Relaxed structures from a DFT study of an O vacancy holding one H in amorphous In-Ga oxide (In:Ga = 3:1)

They can include metastable forms and reference structures, such as a clean host or a free molecule. Learned potentials proposed many of the starting structures, and made any amorphous part.

A periodic cell (Ga18HIn54O107, charge +1), relaxed in r2SCAN:
180
Lattice="13.2629 0 0 0 13.2629 0 0 0 13.2629" pbc="T T T"
Ga 2.174 3.339 0
O 8.479 6.027 0
O 4.329 10.007 0.121
O 9.056 1.239 0.153
O 1.483 1.365 0.23
O 5.219 7.481 0.359
Ga 7.274 1.5 0.497
O 10.624 8.734 0.485
O 4.022 12.671 0.81
O 0.696 4.169 0.949
O 7.708 9.053 0.981
O 12.323 11.68 1.009
In 7.319 4.773 1.123
O 0.998 9.241 1.129
In 2.568 10.773 1.117
O 9.449 11.376 1.104
In 12.004 5.038 1.173
In 3.99 6.129 1.335
In 10.306 2.296 1.414
In 9.117 7.528 1.498
O 2.009 6.676 1.603
In 5.622 9.179 1.627
O 6.322 11.34 1.624
O 2.921 2.921 1.806
O 5.441 4.811 1.941
In 11.158 10.151 1.949
O 10.579 6.171 2.139
O 6.696 1.197 2.211
O 8.618 3.511 2.236
O 1.5 12.249 2.271
In 1.661 1.284 2.389
O 11.637 3.412 2.385
In 5.259 12.925 2.508
In 8.103 10.674 2.619
In 0.586 7.859 2.747
In 1.415 4.611 2.838
O 7.847 6.307 2.785
Ga 12.954 12.241 2.92
In 4.589 3.273 2.985
O 4.61 7.635 3.049
O 3.527 10.309 3.028
O 13.009 0.801 3.099
O 9.574 9.167 3.052
O 9.991 1.329 3.297
O 11.245 11.717 3.411
O 3.477 0.517 3.523
O 13.217 5.985 3.488
O 12.398 9.181 3.513
In 9.554 5.098 3.578
O 6.591 9.38 3.612
In 7.901 2.139 3.846
O 3.271 4.761 3.826
In 6.462 7.139 4.04
O 0.911 2.973 4.061
Ga 3.526 8.713 4.136
In 2.528 11.846 4.094
Ga 10.032 12.911 4.108
In 12.017 2.313 4.201
O 8.447 12.013 4.173
O 5.706 2.372 4.423
O 1.713 8.532 4.361
O 5.611 12.214 4.491
O 0.503 11.544 4.685
In 10.662 8.886 4.793
O 11.046 4.17 4.85
O 8.334 3.943 4.973
O 10.103 6.81 5.042
Ga 5.923 10.401 5.015
O 5.755 5.332 5.053
Ga 0.236 9.707 5.226
In 4.541 0.899 5.375
Ga 3.943 5.332 5.414
In 12.204 5.897 5.429
O 10.981 0.171 5.628
O 8.406 1.131 5.613
O 4.395 9.524 5.59
O 3.551 7.074 5.814
O 12.791 7.85 5.923
O 6.926 7.666 5.992
O 3.069 12.211 6.024
In 7.247 12.726 5.995
In 1.226 3.138 6.126
Ga 6.981 4.495 6.139
O 11.866 10.28 6.084
O 2.814 1.75 6.279
O 12.5 2.448 6.34
O 1.028 5.246 6.52
In 1.544 7.462 6.512
O 9.469 9.233 6.5
O 6.932 10.685 6.51
In 9.949 3.994 6.634
H 3.629 4.27 6.612
In 8.852 7.185 6.749
O 1.461 9.596 6.739
In 12.335 12.25 6.716
O 5.595 0.299 7.001
Ga 9.742 0.667 7.031
In 5.152 7.85 7.062
Ga 2.365 0.242 7.183
O 6.359 3.249 7.321
O 8.283 5.225 7.296
O 11.282 5.442 7.317
In 3.132 10.558 7.439
O 8.749 12.401 7.472
Ga 8.524 10.492 7.574
O 0.614 0.139 7.714
O 9.514 2.384 7.853
In 11.431 9.347 7.966
O 5.311 6.014 8.065
O 11.2 0.232 8.249
O 1.161 3.065 8.325
In 4.643 3.906 8.333
O 4.648 9.436 8.315
In 12.508 1.937 8.362
Ga 1.291 5.106 8.491
O 1.947 6.923 8.477
O 10.031 7.547 8.488
O 12.536 11.132 8.623
O 3.083 12.47 8.571
O 7.503 9.084 8.783
In 7.729 2.963 8.923
Ga 11.584 6.354 8.91
In 5.033 0.117 9
O 12.551 7.976 9.037
O 9.849 10.393 8.973
O 4.08 2.007 9.068
O 6.435 11.824 9.328
O 12.969 5.123 9.396
Ga 6.044 10.044 9.414
O 1.969 10.233 9.538
In 0.957 12.154 9.528
O 2.931 4.592 9.601
Ga 8.823 8.18 9.744
O 6.732 1.328 9.876
In 6.177 6.077 9.925
In 1.177 8.237 9.935
In 10.934 12.002 9.878
O 6.028 4 10.046
In 2.351 2.539 10.089
O 8.073 6.525 10.271
O 12.094 2.234 10.362
O 1.681 0.631 10.647
O 8.921 3.47 10.588
In 7.649 12.905 10.745
O 11.048 6.185 10.758
O 9.663 0.148 10.944
O 4.557 6.661 11.014
O 5.267 9.558 11.006
In 3.283 10.54 11.136
O 12.764 12.528 11.055
Ga 3.046 5.608 11.19
O 4.332 12.369 11.195
O 1.361 6.383 11.259
In 10.294 2.179 11.44
O 9.503 8.566 11.35
In 5.648 2.448 11.461
In 12.837 4.887 11.46
In 9.314 5.284 11.547
O 1.052 3.338 11.646
O 13.203 8.974 11.668
O 2.729 8.56 11.754
In 0.028 1.291 11.891
In 11.401 7.946 11.949
O 10.8 11.03 11.906
O 7.487 11.219 11.931
O 3.635 2.277 11.974
Ga 4.564 8.214 12.081
In 2.989 0.261 12.423
O 6.405 0.515 12.453
In 13.031 10.92 12.457
O 1.859 11.486 12.473
O 10.998 4.059 12.587
In 8.962 10.011 12.725
O 3.261 4.902 12.892
In 5.657 11.721 12.852
O 12.617 6.509 13.044
In 1.229 7.621 13.022
O 11.544 1.243 13.055
O 6.796 3.162 13.084
In 10.458 12.722 13.136

A periodic cell (Ga18HIn54O107, charge +1), relaxed in HSE06:
180
Lattice="13.2629 0 0 0 13.2629 0 0 0 13.2629" pbc="T T T"
Ga 2.127 3.35 0.021
O 8.484 5.991 0
O 4.331 10.022 0.124
O 9.076 1.227 0.183
O 1.492 1.374 0.21
O 5.196 7.495 0.352
Ga 7.292 1.476 0.514
O 10.61 8.73 0.48
O 4.037 12.701 0.815
O 0.685 4.192 0.976
O 7.718 9.039 0.966
O 12.321 11.662 1.004
In 7.324 4.754 1.132
In 11.983 5.028 1.147
O 1.011 9.226 1.139
In 2.566 10.763 1.116
O 9.449 11.369 1.087
In 3.985 6.137 1.317
In 10.299 2.264 1.452
In 9.116 7.521 1.491
O 2.017 6.682 1.596
In 5.641 9.18 1.603
O 6.327 11.329 1.614
O 2.894 2.902 1.827
O 5.429 4.811 1.908
In 11.16 10.149 1.941
O 10.553 6.139 2.12
O 6.744 1.144 2.226
O 8.613 3.496 2.25
O 1.502 12.241 2.258
In 1.693 1.226 2.353
O 11.635 3.406 2.359
In 5.273 12.912 2.511
In 8.109 10.677 2.601
O 7.846 6.308 2.789
In 0.602 7.87 2.76
In 1.396 4.622 2.862
Ga 12.968 12.237 2.947
In 4.56 3.31 2.977
O 4.623 7.641 3.042
O 9.579 9.182 3.039
O 3.53 10.325 3.013
O 13.073 0.802 3.145
O 10.043 1.338 3.336
O 11.249 11.729 3.394
O 3.476 0.48 3.518
O 13.221 6.012 3.491
O 12.388 9.169 3.513
In 9.544 5.099 3.58
O 6.602 9.377 3.588
O 3.264 4.777 3.828
In 7.888 2.144 3.852
In 6.46 7.148 4.034
O 0.871 3.045 4.115
Ga 3.541 8.735 4.107
In 2.528 11.831 4.087
Ga 10.035 12.909 4.119
In 12.049 2.353 4.185
O 8.458 12.002 4.152
O 1.741 8.541 4.347
O 5.67 2.366 4.375
O 5.619 12.201 4.479
O 0.522 11.495 4.654
O 11.045 4.202 4.845
In 10.656 8.942 4.784
O 8.334 3.942 4.966
O 10.13 6.862 5.03
Ga 5.939 10.39 4.999
O 5.763 5.344 5.062
Ga 0.264 9.679 5.243
In 4.512 0.914 5.352
Ga 3.95 5.325 5.42
In 12.184 5.943 5.403
O 8.401 1.111 5.578
O 4.422 9.501 5.563
O 10.949 0.099 5.672
O 3.557 7.05 5.857
O 12.869 7.835 5.914
O 6.93 7.668 5.982
O 3.06 12.19 6.015
In 7.236 12.725 5.966
Ga 7.006 4.525 6.144
O 11.898 10.256 6.11
O 2.769 1.724 6.246
In 1.199 3.139 6.164
O 12.471 2.44 6.351
In 1.575 7.447 6.549
O 9.476 9.266 6.495
O 6.947 10.694 6.487
In 9.97 4.015 6.634
H 3.667 4.227 6.605
O 1.085 5.23 6.573
In 8.869 7.226 6.721
O 1.504 9.578 6.743
In 12.303 12.23 6.765
O 5.588 0.323 6.954
Ga 9.721 0.665 7.036
In 5.161 7.837 7.054
Ga 2.35 0.221 7.164
O 8.326 5.273 7.246
O 6.396 3.297 7.349
O 11.302 5.468 7.303
In 3.146 10.56 7.437
O 8.693 12.434 7.485
Ga 8.522 10.519 7.577
O 0.606 0.109 7.71
O 9.486 2.4 7.819
In 11.415 9.369 7.997
O 5.321 6.022 8.094
O 11.18 0.238 8.268
In 4.656 3.909 8.338
O 4.668 9.442 8.276
In 12.51 1.911 8.363
O 1.136 3.038 8.354
Ga 1.292 5.108 8.515
O 1.928 6.937 8.522
O 10.014 7.567 8.482
O 12.533 11.142 8.647
O 3.092 12.47 8.554
O 7.518 9.128 8.805
In 5.037 0.146 8.945
In 7.734 2.938 8.94
Ga 11.584 6.373 8.904
O 9.864 10.455 8.948
O 4.054 2.011 9
O 12.539 7.996 9.04
O 6.391 11.842 9.341
O 12.962 5.14 9.407
Ga 6.029 10.054 9.412
In 0.963 12.154 9.533
O 2.923 4.582 9.605
O 1.963 10.245 9.568
Ga 8.8 8.157 9.75
O 6.717 1.324 9.879
In 10.933 12.025 9.898
In 6.158 6.053 9.956
In 1.16 8.252 9.953
In 2.364 2.526 10.089
O 6.025 3.982 10.063
O 8.046 6.521 10.293
O 12.087 2.196 10.355
O 1.68 0.627 10.647
O 8.929 3.458 10.594
O 11.025 6.209 10.747
In 7.63 12.895 10.746
O 9.635 0.157 10.947
O 4.545 6.631 11.039
O 5.229 9.534 10.977
O 12.775 12.523 11.059
Ga 3.026 5.588 11.201
In 3.271 10.537 11.164
O 4.318 12.348 11.227
O 1.357 6.385 11.28
O 9.51 8.597 11.328
In 10.307 2.172 11.442
In 5.67 2.437 11.485
In 12.839 4.901 11.455
In 9.321 5.275 11.539
O 1.046 3.339 11.648
O 13.184 8.978 11.683
O 2.713 8.559 11.77
In 0.031 1.289 11.879
O 3.661 2.249 11.927
O 10.794 11.052 11.904
O 7.464 11.21 11.927
In 11.387 7.948 11.951
Ga 4.543 8.206 12.068
In 2.999 0.262 12.417
O 6.429 0.509 12.456
O 11.026 4.071 12.545
In 13.03 10.926 12.455
O 1.851 11.482 12.492
In 8.954 10.017 12.714
O 3.244 4.876 12.9
In 5.648 11.732 12.86
O 11.546 1.235 13.044
O 12.602 6.507 13.035
In 1.213 7.619 13.033
O 6.802 3.136 13.111
In 10.467 12.718 13.142

A periodic cell (Ga18HIn54O107, charge -1), relaxed in r2SCAN:
180
Lattice="13.2629 0 0 0 13.2629 0 0 0 13.2629" pbc="T T T"
O 8.494 6.019 0.047
Ga 2.203 3.344 0.087
O 4.356 9.974 0.097
O 1.457 1.35 0.304
Ga 7.189 1.564 0.328
O 8.962 1.149 0.405
O 5.258 7.438 0.356
O 10.653 8.759 0.527
O 3.994 12.591 0.831
O 7.734 9.064 0.982
O 12.283 11.768 1.043
O 0.898 4.298 1.146
In 7.262 4.783 1.12
O 0.851 9.404 1.051
In 2.584 10.798 1.121
In 10.297 2.55 1.184
O 9.452 11.365 1.16
In 4 6.099 1.358
O 2.122 7.034 1.495
In 9.145 7.547 1.499
In 12.319 5.231 1.58
In 5.657 9.178 1.597
O 6.341 11.368 1.628
O 6.066 1.356 1.74
O 3.001 2.918 1.836
O 5.415 4.704 2.02
In 11.171 10.19 1.994
O 10.619 6.236 2.214
O 11.673 3.435 2.328
O 8.614 3.556 2.258
O 1.508 12.196 2.329
In 1.731 1.316 2.475
In 5.227 12.9 2.617
In 0.617 7.946 2.708
In 8.108 10.714 2.665
In 4.856 2.814 2.776
O 7.864 6.332 2.755
In 1.818 4.684 3.001
O 4.668 7.614 3.028
O 3.57 10.313 3.001
Ga 13.004 12.244 2.993
O 9.591 9.197 3.113
O 13.104 0.798 3.207
O 10.107 1.407 3.333
O 0.03 6.003 3.409
O 3.475 0.538 3.526
O 12.419 9.204 3.519
O 11.284 11.737 3.467
In 9.537 5.169 3.601
O 6.653 9.359 3.599
In 8.193 2.203 3.964
In 6.568 7.232 4.039
Ga 3.54 8.716 4.032
In 12.097 2.38 4.146
O 0.972 3.063 4.058
In 2.631 11.914 4.131
O 8.44 12.177 4.109
Ga 10.09 12.964 4.122
O 6.155 1.906 4.216
O 1.744 8.563 4.333
O 5.636 12.032 4.479
O 3.913 3.442 4.672
Ga 3.911 5.3 4.658
In 10.718 8.834 4.833
O 0.546 11.537 4.766
O 11.035 4.162 4.857
O 8.332 4.069 5.048
O 5.763 5.482 4.961
O 10.062 6.789 5.099
Ga 5.939 10.311 5.05
Ga 0.304 9.678 5.266
In 12.231 5.814 5.462
O 4.47 9.294 5.533
O 10.966 0.08 5.709
O 8.45 1.149 5.748
O 3.483 6.792 5.727
In 4.855 1.933 5.841
O 12.806 7.767 5.83
In 7.143 12.775 5.927
O 6.99 7.621 6.045
In 1.401 3.099 6.123
O 11.925 10.21 6.122
O 3.018 11.868 6.109
Ga 6.898 4.67 6.151
O 12.637 2.4 6.285
O 2.841 1.612 6.409
O 0.876 5.177 6.533
In 1.557 7.297 6.454
O 6.97 10.689 6.498
O 9.523 9.223 6.566
In 9.912 3.987 6.657
In 12.397 12.203 6.708
In 8.875 7.164 6.84
O 1.445 9.394 6.806
In 5.064 7.673 6.919
O 5.497 0.35 6.972
H 3.294 4.17 7.03
Ga 2.462 0.028 7.114
Ga 9.734 0.61 7.097
O 6.157 3.262 7.115
O 8.193 5.158 7.429
O 11.201 5.452 7.353
O 8.637 12.421 7.525
In 3.065 10.384 7.576
Ga 8.526 10.516 7.593
O 0.684 0.061 7.705
O 9.531 2.38 7.882
In 11.415 9.356 8.021
O 5.379 5.995 8.057
O 11.221 0.207 8.285
In 12.593 1.87 8.295
In 4.48 4.016 8.342
O 4.665 9.273 8.255
O 1.178 3.05 8.381
Ga 1.233 5.034 8.532
O 1.915 6.83 8.468
O 9.998 7.516 8.584
O 3.108 12.399 8.632
O 12.563 11.111 8.657
In 7.677 3.006 8.795
O 7.543 9.098 8.806
In 5.016 0.102 8.99
Ga 11.548 6.313 8.974
O 12.528 7.928 9.018
O 9.862 10.442 8.999
O 4.193 2.046 9.329
O 6.359 11.765 9.307
Ga 6.007 9.97 9.354
O 12.919 5.087 9.471
O 1.971 10.186 9.556
In 0.978 12.156 9.565
O 6.792 1.313 9.711
O 2.856 4.581 9.755
Ga 8.793 8.179 9.822
O 6.031 4.017 9.915
In 6.163 6.094 9.938
In 1.154 8.193 9.901
In 10.97 12.01 9.935
In 2.325 2.541 10.176
O 12.175 2.164 10.304
O 8.91 3.5 10.44
O 8.028 6.56 10.391
In 7.649 12.878 10.628
O 1.68 0.634 10.701
O 11.017 6.146 10.843
O 9.637 0.172 10.936
O 4.534 6.657 11.02
O 5.261 9.518 10.968
O 12.791 12.493 11.097
In 10.315 2.182 11.21
In 3.299 10.54 11.162
O 4.316 12.372 11.233
In 5.574 2.432 11.284
Ga 3.001 5.645 11.266
O 1.31 6.415 11.285
O 9.527 8.61 11.387
In 12.795 4.887 11.566
In 9.25 5.203 11.588
O 13.149 8.972 11.64
O 2.734 8.563 11.732
O 0.987 3.341 11.778
In 0.015 1.269 11.949
O 7.492 11.265 11.939
In 11.381 7.903 12.017
O 10.773 11.095 11.966
O 3.604 2.299 12.073
Ga 4.568 8.212 12.103
O 6.406 0.555 12.245
In 2.981 0.266 12.488
O 1.852 11.481 12.466
O 10.786 3.89 12.556
In 13.025 10.9 12.552
In 8.966 10.06 12.747
O 6.856 3.256 12.883
O 3.267 4.925 12.936
In 5.67 11.788 12.873
O 11.465 1.276 12.986
In 1.202 7.725 12.991
O 12.607 6.465 13.124
In 10.406 12.777 13.224

A periodic cell (Ga18HIn54O107, charge -1), relaxed in HSE06:
180
Lattice="13.2629 0 0 0 13.2629 0 0 0 13.2629" pbc="T T T"
O 8.469 6.004 0.041
Ga 2.194 3.336 0.101
O 4.342 9.963 0.104
O 1.449 1.344 0.286
O 5.235 7.441 0.343
Ga 7.183 1.519 0.372
O 8.953 1.101 0.502
O 10.648 8.746 0.522
O 3.963 12.575 0.824
O 7.745 9.047 0.958
O 12.265 11.741 1.024
In 10.274 2.585 1.134
In 7.276 4.76 1.131
O 0.868 9.382 1.077
In 2.567 10.795 1.123
O 9.451 11.338 1.143
O 0.908 4.287 1.17
In 3.998 6.097 1.349
O 2.124 7.02 1.478
In 9.14 7.535 1.487
In 12.336 5.228 1.599
In 5.682 9.164 1.565
O 6.33 11.348 1.608
O 6.034 1.316 1.769
O 3.005 2.874 1.838
O 5.418 4.701 1.991
In 11.174 10.175 1.989
O 10.608 6.212 2.183
O 11.661 3.426 2.295
O 8.624 3.559 2.27
O 1.476 12.17 2.339
In 1.746 1.274 2.449
In 8.109 10.717 2.643
In 5.185 12.851 2.603
In 0.64 7.943 2.723
In 4.866 2.823 2.77
O 7.88 6.34 2.773
In 1.824 4.676 3.016
O 4.681 7.633 3.011
O 3.568 10.358 3
Ga 12.993 12.249 3.018
O 9.592 9.206 3.1
O 13.141 0.801 3.235
O 10.143 1.418 3.396
O 0.039 6.01 3.393
O 11.278 11.746 3.444
O 3.45 0.486 3.518
O 12.41 9.18 3.522
In 9.558 5.189 3.608
O 6.666 9.361 3.574
In 8.225 2.217 3.974
In 6.566 7.244 4.031
Ga 3.567 8.756 4.002
In 12.105 2.406 4.115
O 0.949 3.099 4.082
In 2.589 11.897 4.143
O 8.455 12.147 4.093
Ga 10.085 12.963 4.144
O 6.183 2.022 4.229
O 1.78 8.592 4.306
O 5.669 12.033 4.461
O 3.913 3.451 4.663
Ga 3.93 5.304 4.661
In 10.696 8.876 4.824
O 0.525 11.51 4.794
O 11.063 4.198 4.86
O 8.376 4.073 5.045
O 5.784 5.487 4.956
Ga 5.964 10.31 5.032
O 10.106 6.829 5.105
Ga 0.323 9.625 5.282
In 12.26 5.827 5.473
O 4.51 9.277 5.504
O 8.473 1.101 5.708
In 4.866 1.977 5.838
O 3.512 6.769 5.762
O 12.922 7.73 5.816
O 10.951 13.248 5.751
In 7.149 12.77 5.91
O 6.995 7.635 6.029
In 1.372 3.08 6.131
Ga 6.932 4.67 6.128
O 11.943 10.147 6.14
O 3.01 11.871 6.109
O 12.618 2.382 6.285
O 2.844 1.625 6.398
In 1.614 7.279 6.485
O 6.982 10.699 6.485
O 0.906 5.155 6.557
O 9.519 9.243 6.571
In 9.93 4.017 6.663
In 12.416 12.162 6.698
In 8.884 7.193 6.818
O 1.499 9.377 6.801
O 5.517 0.389 6.941
In 5.089 7.682 6.92
H 3.329 4.168 7.037
Ga 2.465 0.04 7.103
Ga 9.73 0.597 7.102
O 6.184 3.293 7.131
O 8.219 5.211 7.379
O 11.228 5.462 7.36
O 8.605 12.438 7.544
In 3.068 10.405 7.588
Ga 8.523 10.535 7.6
O 0.685 0.049 7.691
O 9.484 2.394 7.83
O 5.372 6.029 8.101
In 11.398 9.374 8.05
O 4.679 9.301 8.223
O 11.208 0.233 8.304
In 12.598 1.851 8.289
O 1.169 3.036 8.394
In 4.493 4.035 8.357
Ga 1.236 5.024 8.531
O 1.897 6.834 8.501
O 9.984 7.522 8.584
O 12.557 11.132 8.639
O 3.12 12.419 8.62
In 7.662 2.984 8.798
O 7.548 9.141 8.839
In 5.025 0.135 8.944
Ga 11.544 6.327 8.983
O 12.511 7.95 9.041
O 9.874 10.483 8.988
O 4.187 2.052 9.305
O 6.322 11.791 9.327
Ga 5.992 9.992 9.36
O 12.928 5.113 9.475
In 0.969 12.169 9.55
O 1.956 10.206 9.561
O 6.772 1.318 9.738
O 2.846 4.574 9.763
Ga 8.778 8.167 9.828
O 6.022 4.012 9.938
In 1.142 8.204 9.91
In 10.955 12.048 9.931
In 6.153 6.084 9.972
In 2.337 2.533 10.173
O 12.165 2.162 10.291
O 8.91 3.512 10.398
O 8.011 6.563 10.411
In 7.623 12.875 10.65
O 1.663 0.641 10.698
O 9.596 0.198 10.914
O 11.018 6.128 10.859
O 5.213 9.519 10.948
O 4.524 6.652 11.038
O 12.788 12.492 11.073
In 10.304 2.184 11.173
In 3.268 10.545 11.175
In 5.585 2.421 11.311
Ga 3.002 5.632 11.275
O 1.322 6.427 11.304
O 4.286 12.353 11.265
O 9.547 8.626 11.368
In 12.872 4.943 11.548
In 9.238 5.188 11.587
O 2.71 8.571 11.724
O 13.13 8.968 11.664
O 0.98 3.347 11.783
In -0.001 1.28 11.934
O 7.467 11.245 11.934
In 11.373 7.886 12.029
O 10.749 11.136 11.954
O 3.611 2.277 12.053
Ga 4.542 8.221 12.098
O 6.405 0.535 12.269
In 2.966 0.261 12.48
In 12.998 10.915 12.524
O 1.822 11.468 12.478
O 10.657 3.831 12.571
In 8.965 10.064 12.728
O 6.862 3.209 12.916
O 3.263 4.904 12.939
In 5.646 11.772 12.868
O 11.45 1.263 12.959
In 1.2 7.741 13.003
O 12.61 6.439 13.121
In 10.407 12.776 13.257

A periodic cell (Ga18HIn54O107, charge +1), relaxed in r2SCAN:
180
Lattice="13.2629 0 0 0 13.2629 0 0 0 13.2629" pbc="T T T"
O 9.093 1.282 0.048
O 8.452 6 0.018
Ga 2.047 3.395 0.134
O 4.308 10.033 0.163
O 1.59 1.456 0.289
O 5.246 7.464 0.359
O 10.623 8.73 0.447
Ga 7.326 1.522 0.494
O 12.285 11.679 0.838
O 4.03 12.709 0.81
O 7.715 9.051 0.956
O 0.602 4.14 1.092
O 9.483 11.366 1.056
In 7.282 4.778 1.185
In 11.975 5.067 1.182
O 1.017 9.209 1.19
In 2.545 10.806 1.175
In 3.964 6.134 1.273
In 10.357 2.271 1.365
In 9.099 7.528 1.507
In 5.644 9.176 1.606
O 6.308 11.341 1.648
O 1.989 6.616 1.663
In 11.205 10.116 1.932
O 2.924 3.133 1.975
O 5.411 4.929 2.084
O 6.861 1.046 2.183
O 8.585 3.451 2.182
O 10.594 6.239 2.151
O 1.413 12.268 2.334
In 1.703 1.411 2.474
O 11.413 3.555 2.473
Ga 12.838 12.463 2.486
In 5.253 12.983 2.497
In 8.123 10.689 2.572
O 12.916 0.976 2.812
O 7.867 6.268 2.806
In 0.598 7.868 2.82
In 1.445 4.661 2.95
O 4.563 7.689 3.026
O 9.594 9.187 3.014
O 3.445 10.424 3.101
O 10.025 1.284 3.241
In 4.557 3.512 3.312
O 11.358 11.767 3.307
O 3.439 0.507 3.509
In 9.654 4.999 3.517
O 13.222 6.006 3.57
O 12.4 9.177 3.555
O 6.604 9.362 3.579
In 7.942 2.06 3.789
O 0.853 2.929 4.039
In 6.356 7 3.991
Ga 3.521 8.795 4.118
Ga 10.094 12.879 4.09
In 11.992 2.314 4.21
In 2.403 11.936 4.197
O 8.546 11.922 4.194
O 3.103 4.659 4.314
O 5.749 2.238 4.354
O 1.738 8.529 4.43
O 5.69 12.275 4.463
In 10.624 8.913 4.787
O 8.399 3.873 4.909
O 11.089 4.175 4.918
Ga 5.967 10.464 4.911
O 5.7 5.174 5.017
O 10.174 6.813 5.034
O 0.556 11.537 5.051
In 4.555 0.81 5.372
Ga 0.236 9.674 5.353
In 12.211 5.939 5.493
O 4.411 9.647 5.544
O 11.077 0.173 5.577
O 8.487 1.077 5.566
Ga 3.967 5.276 5.853
O 3.693 7.115 5.911
O 6.941 7.516 5.921
Ga 7.017 4.373 6.032
O 12.882 7.854 6.044
In 7.292 12.716 6.011
In 1.265 3.2 6.082
O 11.801 10.25 6.091
O 3.127 12.441 6.082
O 2.913 1.905 6.215
O 12.559 2.442 6.336
O 9.416 9.171 6.49
O 6.93 10.635 6.472
O 1.055 5.273 6.58
In 1.666 7.45 6.553
In 9.959 3.953 6.652
In 8.883 7.111 6.707
In 12.498 12.26 6.654
O 1.526 9.558 6.846
O 5.645 0.269 7.035
Ga 9.818 0.629 6.987
In 5.32 8.192 6.963
O 6.392 3.128 7.212
O 8.234 5.164 7.25
O 11.249 5.433 7.346
Ga 2.561 0.532 7.444
In 3.147 10.68 7.355
O 8.809 12.364 7.437
Ga 8.533 10.457 7.558
O 0.747 0.238 7.795
O 9.51 2.332 7.844
In 4.408 3.532 7.861
In 11.438 9.331 7.969
O 11.269 0.231 8.198
O 1.193 3.07 8.336
O 5.055 6.541 8.286
O 4.65 9.609 8.309
In 12.585 1.922 8.36
Ga 1.328 5.077 8.533
H 4.112 6.614 8.549
O 9.989 7.499 8.494
O 2.049 6.898 8.551
O 12.582 11.137 8.56
O 3.096 12.375 8.645
O 3.761 1.689 8.728
In 7.684 2.884 8.848
O 7.465 9.029 8.757
Ga 11.559 6.336 8.93
O 9.856 10.377 8.946
In 5.064 13.233 9.037
O 12.503 7.969 9.124
O 6.542 11.767 9.338
O 12.982 5.144 9.402
Ga 6.055 10.018 9.47
In 0.993 12.153 9.508
O 2.924 4.546 9.65
Ga 8.736 8.06 9.729
O 1.891 10.213 9.699
O 6.682 1.261 9.843
O 5.856 3.83 9.806
In 10.951 12.002 9.782
In 6.083 5.857 9.955
In 1.171 8.214 9.957
In 2.378 2.543 10.134
O 7.971 6.407 10.243
O 12.102 2.264 10.363
O 8.802 3.41 10.593
O 1.688 0.636 10.709
O 10.989 6.115 10.758
In 7.673 12.885 10.766
O 9.685 0.137 10.892
O 5.261 9.489 11.027
O 12.753 12.552 10.996
O 4.543 6.518 11.113
Ga 2.981 5.528 11.235
In 3.276 10.504 11.216
O 4.372 12.32 11.209
O 1.335 6.364 11.303
O 9.436 8.476 11.327
In 10.281 2.176 11.404
In 5.746 2.439 11.443
In 12.787 4.853 11.446
In 9.249 5.229 11.56
O 1.032 3.345 11.713
O 13.192 8.927 11.708
O 3.746 2.205 11.791
O 2.745 8.503 11.818
O 10.793 10.992 11.803
In 0.046 1.304 11.905
In 11.368 7.912 11.903
O 7.49 11.203 11.954
Ga 4.571 8.133 12.065
In 13.035 10.912 12.313
In 3.033 0.283 12.418
O 6.461 0.519 12.451
O 1.849 11.503 12.53
O 10.952 4.008 12.595
In 8.981 9.974 12.688
O 3.211 4.834 12.941
In 5.672 11.726 12.887
O 12.584 6.478 13.018
In 10.433 12.697 13.022
O 11.577 1.202 13.055
O 6.762 3.185 13.115
In 1.192 7.611 13.059
